Relaxed structures from a DFT study of these cases, among others:
- the reaction Al(C2H5)* + F* + C2H6(g) → Al(C2H5)2* + HF(g) at a top Al atom (originally bonded to 3 O and 3 F) on fluorinated α-Al2O3(0001), with 15.3 F per nm²
- the reaction Al(C2H5)2* + F* → Al vacancy + AlF(C2H5)2(g) at a top Al atom (originally bonded to 3 O and 3 F) on fluorinated α-Al2O3(0001), with 15.3 F per nm²
- the reaction Al* + 3 F* → Al vacancy + AlF3(g) at a top Al atom (originally bonded to 3 O and 3 F) on fluorinated α-Al2O3(0001), with 15.3 F per nm²
- the reaction Al* + 3 F* + 2 C2H6(g) → Al vacancy + AlF(C2H5)2(g) + 2 HF(g) at a top Al atom (originally bonded to 3 O and 3 F) on fluorinated α-Al2O3(0001), with 15.3 F per nm²
- gaseous AlF(C2H5)2
- the reaction Al(C2H5)* + F* + Zn(C2H5)2(g) → Al(C2H5)2* + ZnF(C2H5)(g) at a top Al atom (originally bonded to 3 O and 3 F) on fluorinated α-Al2O3(0001), with 15.3 F per nm²
- the reaction Al* + 3 F* + 2 Zn(C2H5)2(g) → Al vacancy + AlF(C2H5)2(g) + 2 ZnF(C2H5)(g) at a top Al atom (originally bonded to 3 O and 3 F) on fluorinated α-Al2O3(0001), with 15.3 F per nm²
- a top Al atom (originally bonded to 3 O and 3 F) carrying 1 C2H5 (the surface has 1 F fewer) on fluorinated α-Al2O3(0001), with 15.3 F per nm²

They can include metastable forms and reference structures, such as a clean host or a free molecule. Learned potentials proposed many of the starting structures, and made any amorphous part.

A slab (42 Al, 4 C, 40 F, 10 H and 42 O atoms), relaxed in r2SCAN+rVV10 with the first 28 atoms held:
138
Lattice="12.5758 0 0 -6.2879 10.891 0 0 0 25" pbc="T T F"
F 10.91 0.639 6
F 1.387 1.123 6.001
F 3.873 1.349 6.001
F 6.419 2.195 6.001
F 9.472 2.679 6
F -0.618 2.905 6
F 1.928 3.751 6
F 4.981 4.235 6
F 7.466 4.461 6
F -2.563 5.307 6
F 0.489 5.791 6
F 2.975 6.017 6
F 5.521 6.863 6
F -4.002 7.347 6
F -1.516 7.573 6
F 1.03 8.419 6.001
F 4.082 8.903 6
F 6.568 9.129 6
F -3.462 9.975 6
F -0.409 10.459 6
F 2.077 10.684 6
Al 5.391 1.038 6.824
Al 0.899 2.593 6.824
Al 8.984 4.149 6.824
Al 4.492 5.705 6.824
Al 0.001 7.261 6.824
Al -4.491 8.817 6.824
Al 3.594 10.373 6.824
Al 6.288 3.636 7.145
Al 1.802 5.188 7.145
Al -2.699 6.743 7.147
Al 0.898 9.849 7.146
Al 2.672 0.509 7.161
Al 10.801 2.056 7.159
Al 5.396 8.32 7.169
O 9.577 0.933 8.046
O 2.314 2.131 8.045
O 6.983 7.829 8.041
O 4.281 0.077 8.073
O 6.769 0.548 8.071
O -0.197 1.633 8.088
O 5.128 2.483 8.063
O 7.869 3.19 8.069
O 10.37 3.66 8.079
O 0.634 4.049 8.056
O 3.387 4.754 8.062
O 5.88 5.22 8.069
O 8.708 5.583 8.073
O -1.115 6.298 8.072
O 1.383 6.783 8.069
O 4.216 7.149 8.07
O -3.098 8.321 8.062
O -0.283 8.704 8.075
O 2.465 9.412 8.066
O 4.969 9.899 8.091
O -4.769 10.251 8.085
Al 8.075 1.552 8.851
Al 3.611 3.131 8.862
Al -0.883 4.665 8.86
Al 7.179 6.227 8.883
Al 2.697 7.784 8.874
Al -1.814 9.327 8.872
Al -6.28 10.876 9.139
Al 5.399 1.033 9.408
Al 0.939 2.572 9.388
Al 8.965 4.164 9.412
Al 4.5 5.724 9.431
Al -0.008 7.26 9.429
Al -4.527 8.804 9.41
Al 3.599 10.37 9.406
O 11.117 0.514 10.21
O 1.16 1.006 10.228
O 3.901 1.686 10.22
O 6.694 2.037 10.246
O -0.581 3.228 10.206
O 2.221 3.605 10.23
O 4.712 4.083 10.247
O 2.964 6.335 10.235
O 8.305 7.167 10.242
O 3.785 8.746 10.245
O 6.581 9.382 10.219
O -3.203 9.807 10.226
O 8.345 0.108 10.252
O 9.173 2.514 10.251
O 7.46 4.774 10.251
O -2.289 5.11 10.27
O 0.206 5.626 10.251
O 5.801 6.714 10.25
O -1.528 7.881 10.263
O 1.287 8.259 10.259
O -0.714 10.309 10.277
Al 10.8 2.068 10.899
Al 2.677 0.568 10.983
Al 6.291 3.64 11.164
Al 1.802 5.185 11.15
Al -2.709 6.714 11.169
Al 5.419 8.412 11.154
Al 0.873 9.837 11.166
Al 8.062 1.538 11.445
Al 3.593 3.114 11.465
Al -0.888 4.634 11.468
Al 7.156 6.257 11.477
Al 2.712 7.768 11.463
Al -1.851 9.332 11.477
F 7.084 0.396 12.343
F 9.663 1.126 12.339
F 2.552 1.92 12.26
F 5.108 2.791 12.31
F 7.625 2.99 12.323
F -1.795 3.3 12.266
F 0.624 4.337 12.308
F 3.101 4.564 12.321
F 6.168 5.063 12.326
F 8.669 5.907 12.322
F -1.418 6.058 12.346
F 1.675 6.617 12.311
F 4.222 7.445 12.286
F 6.688 7.733 12.331
F -2.837 8.147 12.326
F -0.337 9.069 12.345
F 2.192 9.23 12.325
F -2.551 10.734 12.322
F 5.019 9.729 12.4
H 0.175 1.629 12.71
Al 10.788 0.091 13.518
H -5.138 10.346 13.514
C -0.19 1.194 13.649
C 0.917 0.272 14.206
H -0.335 2.049 14.316
H 1.846 0.808 14.405
H 3.381 8.204 14.622
H 2.328 10.499 14.722
C 3.384 10.364 14.98
H -5.675 10.687 15.144
C 3.623 8.909 15.419
H 4.666 8.729 15.692
H 9.847 0.143 15.832
H 3.012 8.642 16.284

A slab (42 Al, 4 C, 40 F, 10 H and 42 O atoms), relaxed in r2SCAN+rVV10 with the first 28 atoms held:
138
Lattice="12.5758 0 0 -6.2879 10.891 0 0 0 25" pbc="T T F"
F 10.91 0.639 6
F 1.387 1.123 6.001
F 3.873 1.349 6.001
F 6.419 2.195 6.001
F 9.472 2.679 6
F -0.618 2.905 6
F 1.928 3.751 6
F 4.981 4.235 6
F 7.466 4.461 6
F -2.563 5.307 6
F 0.489 5.791 6
F 2.975 6.017 6
F 5.521 6.863 6
F -4.002 7.347 6
F -1.516 7.573 6
F 1.03 8.419 6.001
F 4.082 8.903 6
F 6.568 9.129 6
F -3.462 9.975 6
F -0.409 10.459 6
F 2.077 10.684 6
Al 5.391 1.038 6.824
Al 0.899 2.593 6.824
Al 8.984 4.149 6.824
Al 4.492 5.705 6.824
Al 0.001 7.261 6.824
Al -4.491 8.817 6.824
Al 3.594 10.373 6.824
Al 1.797 5.185 7.148
Al -2.696 6.742 7.149
Al 2.691 0.518 7.156
Al 10.783 2.071 7.159
Al 6.29 3.629 7.151
Al 5.393 8.305 7.157
Al 0.9 9.855 7.152
O 4.282 0.078 8.06
O 6.783 0.557 8.064
O 9.611 0.92 8.071
O -0.216 1.629 8.086
O 2.281 2.109 8.069
O 5.114 2.481 8.064
O 7.875 3.185 8.065
O 10.373 3.666 8.064
O 0.621 4.035 8.063
O 3.38 4.741 8.061
O 5.878 5.222 8.063
O 8.704 5.59 8.059
O -1.11 6.304 8.056
O 1.385 6.781 8.054
O 4.217 7.151 8.065
O 6.974 7.858 8.063
O -3.104 8.334 8.058
O -0.276 8.706 8.062
O 2.487 9.41 8.068
O 4.982 9.896 8.086
O -4.773 10.262 8.081
Al 0.002 0 8.945
Al 8.095 1.556 8.88
Al 3.591 3.111 8.873
Al -0.898 4.673 8.864
Al 7.188 6.225 8.869
Al 2.691 7.774 8.863
Al -1.801 9.336 8.871
Al 5.392 1.036 9.42
Al 0.886 2.588 9.434
Al 8.992 4.135 9.429
Al 4.498 5.708 9.422
Al -0.002 7.27 9.413
Al -4.5 8.821 9.426
Al 3.602 10.372 9.438
O 8.365 0.108 10.246
O 3.866 1.671 10.229
O 6.694 2.038 10.239
O 9.207 2.507 10.247
O 2.194 3.592 10.247
O 4.699 4.075 10.24
O 7.466 4.769 10.235
O -2.288 5.177 10.211
O 0.212 5.639 10.219
O 2.954 6.33 10.203
O 5.809 6.704 10.229
O 8.297 7.186 10.231
O -1.517 7.899 10.232
O 1.314 8.265 10.228
O -3.168 9.817 10.213
O -0.674 10.297 10.234
O 11.179 0.465 10.309
O 1.088 0.972 10.286
O -0.619 3.239 10.259
O 3.821 8.748 10.282
O 6.556 9.444 10.264
Al 2.694 0.505 11.134
Al 1.791 5.193 11.14
Al -2.704 6.762 11.144
Al 10.832 2.063 11.247
Al 6.282 3.626 11.157
Al 5.412 8.308 11.197
Al 0.905 9.853 11.157
Al -0.921 4.71 11.44
Al 2.695 7.758 11.443
Al 8.081 1.566 11.46
Al 3.59 3.109 11.467
Al 7.191 6.198 11.451
Al -1.787 9.341 11.462
Al 6.229 10.864 11.618
F 4.2 7.272 12.229
F -4.686 10.466 12.239
F 7.066 0.395 12.308
F 9.559 1.275 12.346
F 2.591 1.936 12.316
F 5.101 2.798 12.307
F 7.585 3.024 12.31
F -2.019 3.608 12.252
F 0.586 4.455 12.323
F 3.085 4.571 12.307
F 6.159 5.06 12.304
F 8.706 5.91 12.296
F -1.39 6.175 12.289
F 1.66 6.631 12.29
F 6.713 7.646 12.309
F -2.832 8.198 12.295
F -0.275 9.017 12.302
F 2.215 9.215 12.316
F -2.251 10.816 12.286
H 0.235 2.585 12.66
C -0.324 1.68 12.859
C 5.201 9.745 12.972
H 0.545 1.074 13.147
H 4.491 8.934 13.051
H 4.488 10.565 13.089
C -1.044 1.856 14.218
H 10.838 2.69 14.211
H 6.668 8.727 14.248
C 6.036 9.61 14.269
H 10.969 0.975 14.517
H -5.887 10.46 14.456
H -0.309 2.05 15.003
H 5.371 9.525 15.132

A slab (42 Al, 4 C, 40 F, 10 H and 42 O atoms), relaxed in r2SCAN+rVV10 with the first 28 atoms held:
138
Lattice="12.5758 0 0 -6.2879 10.891 0 0 0 25" pbc="T T F"
F 10.91 0.639 6
F 1.387 1.123 6.001
F 3.873 1.349 6.001
F 6.419 2.195 6.001
F 9.472 2.679 6
F -0.618 2.905 6
F 1.928 3.751 6
F 4.981 4.235 6
F 7.466 4.461 6
F -2.563 5.307 6
F 0.489 5.791 6
F 2.975 6.017 6
F 5.521 6.863 6
F -4.002 7.347 6
F -1.516 7.573 6
F 1.03 8.419 6.001
F 4.082 8.903 6
F 6.568 9.129 6
F -3.462 9.975 6
F -0.409 10.459 6
F 2.077 10.684 6
Al 5.391 1.038 6.824
Al 0.899 2.593 6.824
Al 8.984 4.149 6.824
Al 4.492 5.705 6.824
Al 0.001 7.261 6.824
Al -4.491 8.817 6.824
Al 3.594 10.373 6.824
Al 6.294 3.629 7.146
Al 1.794 5.19 7.146
Al -2.695 6.737 7.145
Al 0.902 9.858 7.147
Al 2.669 0.51 7.159
Al 10.797 2.059 7.168
Al 5.394 8.323 7.161
O 9.577 0.93 8.04
O 2.309 2.132 8.045
O 6.978 7.822 8.045
O 4.274 0.081 8.079
O 6.77 0.559 8.073
O -0.198 1.639 8.09
O 5.117 2.482 8.07
O 7.869 3.19 8.069
O 10.372 3.667 8.071
O 0.631 4.051 8.067
O 3.379 4.755 8.072
O 5.875 5.21 8.064
O 8.713 5.582 8.063
O -1.104 6.302 8.069
O 1.394 6.785 8.075
O 4.215 7.146 8.073
O -3.097 8.319 8.056
O -0.275 8.708 8.071
O 2.468 9.415 8.061
O 4.975 9.897 8.084
O -4.773 10.246 8.087
Al 8.091 1.562 8.883
Al 3.595 3.123 8.852
Al -0.894 4.664 8.875
Al 7.195 6.199 8.863
Al 2.699 7.8 8.871
Al -1.804 9.324 8.858
Al 12.56 0.002 9.137
Al 5.411 1.046 9.412
Al 0.895 2.589 9.407
Al 8.995 4.133 9.431
Al 4.485 5.699 9.409
Al 0.005 7.268 9.429
Al -4.528 8.793 9.388
Al 3.601 10.41 9.408
O 8.343 0.116 10.241
O 11.123 0.501 10.216
O 1.175 1.006 10.207
O -0.605 3.24 10.246
O 4.705 4.075 10.248
O 7.469 4.771 10.249
O -2.283 5.156 10.238
O 5.798 6.67 10.223
O 8.3 7.166 10.232
O -1.517 7.9 10.249
O 3.808 8.762 10.223
O 6.58 9.384 10.225
O -3.201 9.782 10.208
O 3.879 1.69 10.252
O 6.693 2.045 10.251
O 9.203 2.513 10.252
O 2.209 3.61 10.254
O 0.222 5.647 10.259
O 3.001 6.356 10.279
O 1.303 8.274 10.262
O -0.715 10.318 10.266
Al 2.679 0.506 10.904
Al 5.443 8.29 10.981
Al -2.698 6.739 11.15
Al 10.864 1.991 11.153
Al 6.295 3.624 11.164
Al 1.797 5.218 11.167
Al 0.883 9.88 11.167
Al 3.587 3.137 11.447
Al 8.129 1.566 11.477
Al -0.914 4.659 11.465
Al 7.188 6.224 11.467
Al 2.721 7.832 11.476
Al -1.826 9.344 11.464
F 7.068 0.431 12.32
F 9.641 1.234 12.331
F 2.422 1.948 12.341
F 5.063 2.792 12.324
F 7.588 3.018 12.327
F -1.937 3.507 12.296
F 0.614 4.38 12.323
F 3.088 4.554 12.346
F 6.152 5.072 12.311
F 8.691 5.928 12.324
F -1.394 6.133 12.311
F 1.74 6.65 12.346
F 6.673 7.722 12.266
F 4.287 7.754 12.327
F -2.842 8.186 12.306
F -0.33 9.089 12.344
F 2.186 9.277 12.324
F -2.511 10.804 12.259
F -0.371 1.66 12.393
H -4.911 9.973 12.604
Al 0.956 1.462 13.527
C -5.165 10.411 13.582
H 6.37 10.074 13.714
H -4.304 8.679 14.608
H -3.251 10.089 14.595
H 0.408 3.613 14.727
C -4.292 9.77 14.667
C 0.982 2.722 15.002
H 2.006 3.084 15.156
H -4.644 10.048 15.662
H -0.594 1.793 16.211
C 0.436 2.141 16.318
H 1.028 1.291 16.663
H 0.441 2.882 17.121

A slab (42 Al, 4 C, 40 F, 10 H and 42 O atoms), relaxed in r2SCAN+rVV10 with the first 28 atoms held:
138
Lattice="12.5758 0 0 -6.2879 10.891 0 0 0 25" pbc="T T F"
F 10.91 0.639 6
F 1.387 1.123 6.001
F 3.873 1.349 6.001
F 6.419 2.195 6.001
F 9.472 2.679 6
F -0.618 2.905 6
F 1.928 3.751 6
F 4.981 4.235 6
F 7.466 4.461 6
F -2.563 5.307 6
F 0.489 5.791 6
F 2.975 6.017 6
F 5.521 6.863 6
F -4.002 7.347 6
F -1.516 7.573 6
F 1.03 8.419 6.001
F 4.082 8.903 6
F 6.568 9.129 6
F -3.462 9.975 6
F -0.409 10.459 6
F 2.077 10.684 6
Al 5.391 1.038 6.824
Al 0.899 2.593 6.824
Al 8.984 4.149 6.824
Al 4.492 5.705 6.824
Al 0.001 7.261 6.824
Al -4.491 8.817 6.824
Al 3.594 10.373 6.824
Al 6.287 3.629 7.146
Al 1.798 5.187 7.147
Al -2.693 6.741 7.145
Al 0.9 9.856 7.147
Al 2.672 0.512 7.164
Al 10.798 2.058 7.161
Al 5.396 8.325 7.163
O 9.578 0.936 8.046
O 2.309 2.137 8.041
O 6.982 7.825 8.044
O 4.274 0.079 8.079
O 6.766 0.556 8.064
O -0.202 1.639 8.083
O 5.112 2.478 8.077
O 7.862 3.195 8.063
O 10.37 3.668 8.072
O 0.633 4.051 8.066
O 3.382 4.752 8.074
O 5.877 5.213 8.065
O 8.713 5.585 8.069
O -1.106 6.295 8.072
O 1.395 6.779 8.075
O 4.218 7.148 8.072
O -3.093 8.318 8.059
O -0.274 8.698 8.068
O 2.471 9.415 8.061
O 4.976 9.906 8.085
O -4.766 10.248 8.089
Al 8.067 1.558 8.861
Al 3.593 3.116 8.872
Al -0.89 4.662 8.869
Al 7.189 6.211 8.868
Al 2.702 7.796 8.871
Al -1.799 9.324 8.866
Al 0.008 0.01 9.135
Al 5.374 1.035 9.433
Al 0.92 2.586 9.399
Al 8.977 4.165 9.409
Al 4.491 5.694 9.41
Al 0.014 7.259 9.43
Al -4.51 8.799 9.4
Al 3.608 10.403 9.402
O 8.349 0.123 10.232
O 11.133 0.512 10.227
O 1.167 1.03 10.205
O 9.162 2.538 10.219
O -0.601 3.219 10.229
O 4.709 4.067 10.246
O 7.465 4.778 10.248
O 5.804 6.677 10.226
O 8.312 7.164 10.238
O 3.821 8.768 10.226
O 6.582 9.389 10.208
O -3.18 9.77 10.229
O -0.682 10.289 10.234
O 3.842 1.664 10.282
O 6.68 2.037 10.252
O 2.215 3.61 10.261
O -2.279 5.123 10.267
O 0.23 5.633 10.264
O 3.011 6.356 10.275
O -1.504 7.876 10.256
O 1.323 8.263 10.251
Al 2.601 0.436 11.027
Al 10.742 2.043 10.977
Al 5.457 8.303 10.987
Al 6.292 3.633 11.163
Al 1.824 5.211 11.173
Al -2.683 6.731 11.167
Al 0.901 9.863 11.15
Al 8.09 1.554 11.468
Al 3.595 3.111 11.465
Al -0.872 4.636 11.471
Al 7.193 6.241 11.474
Al 2.74 7.826 11.476
Al -1.787 9.339 11.465
F -2.271 10.846 12.239
F 7.069 0.409 12.321
F 9.65 1.254 12.263
F 5.095 2.806 12.328
F 7.604 3.02 12.316
F -1.76 3.342 12.306
F 0.647 4.367 12.331
F 3.128 4.575 12.329
F 6.163 5.084 12.314
F 8.693 5.928 12.332
F -1.397 6.075 12.34
F 1.749 6.651 12.343
F 4.301 7.738 12.324
F 6.692 7.752 12.265
F -2.799 8.179 12.323
F -0.277 9.04 12.317
F 2.215 9.282 12.31
F 2.506 2.022 12.471
F -4.632 10.653 12.456
H 5.354 10.504 12.959
Al 1.74 0.888 13.847
H -0.625 1.99 13.782
C 5.375 10.737 14.029
C -0.137 1.155 14.291
H 4.337 10.795 14.361
H 5.833 9.879 14.53
H 4.128 0.954 14.702
H -2.727 9.367 14.653
C 3.182 0.586 15.113
H -0.206 1.408 15.355
C -2.951 9.999 15.515
H 2.995 1.187 16.012
H -3.862 9.603 15.971
H -2.144 9.855 16.237

A molecule (1 Al, 4 C, 1 F and 10 H atoms), relaxed in r2SCAN+rVV10:
16
pbc="F F F"
Al -0.118 -0.525 -0.782
F -0.421 -1.833 -1.755
C 0.281 1.167 -1.661
C 0.555 2.345 -0.716
H -0.55 1.408 -2.336
H 1.135 1.013 -2.333
H -0.298 2.547 -0.064
H 0.77 3.268 -1.26
H 1.41 2.15 -0.065
C -0.196 -0.818 1.142
C -0.537 -2.245 1.589
H -0.916 -0.105 1.566
H 0.765 -0.505 1.572
H 0.191 -2.967 1.214
H -1.511 -2.561 1.212
H -0.561 -2.34 2.677

A molecule (2 Al, 8 C, 2 F and 20 H atoms), relaxed in r2SCAN+rVV10:
32
pbc="F F F"
Al 0.019 0.5 1.22
F -0.764 0.336 -0.429
C -1.047 -0.326 2.627
C -1.607 0.68 3.646
H -0.423 -1.063 3.148
H -1.866 -0.91 2.195
H -2.298 1.386 3.178
H -0.814 1.275 4.107
H -2.152 0.189 4.456
C 0.879 2.239 1.375
C 1.688 2.713 0.161
H 1.522 2.225 2.265
H 0.104 2.979 1.614
H 1.067 2.777 -0.736
H 2.507 2.027 -0.068
H 2.13 3.7 0.316
Al 0.37 -0.888 -1.188
F 1.157 -0.716 0.456
C 1.424 -0.051 -2.594
C 0.581 0.344 -3.819
H 2.218 -0.741 -2.907
H 1.946 0.83 -2.208
H 0.069 -0.519 -4.254
H 1.188 0.788 -4.613
H -0.189 1.074 -3.559
C -0.52 -2.616 -1.299
C -1.405 -2.979 -0.098
H -1.115 -2.655 -2.22
H 0.248 -3.387 -1.438
H -2.225 -2.267 0.023
H -0.839 -2.972 0.837
H -1.852 -3.971 -0.195
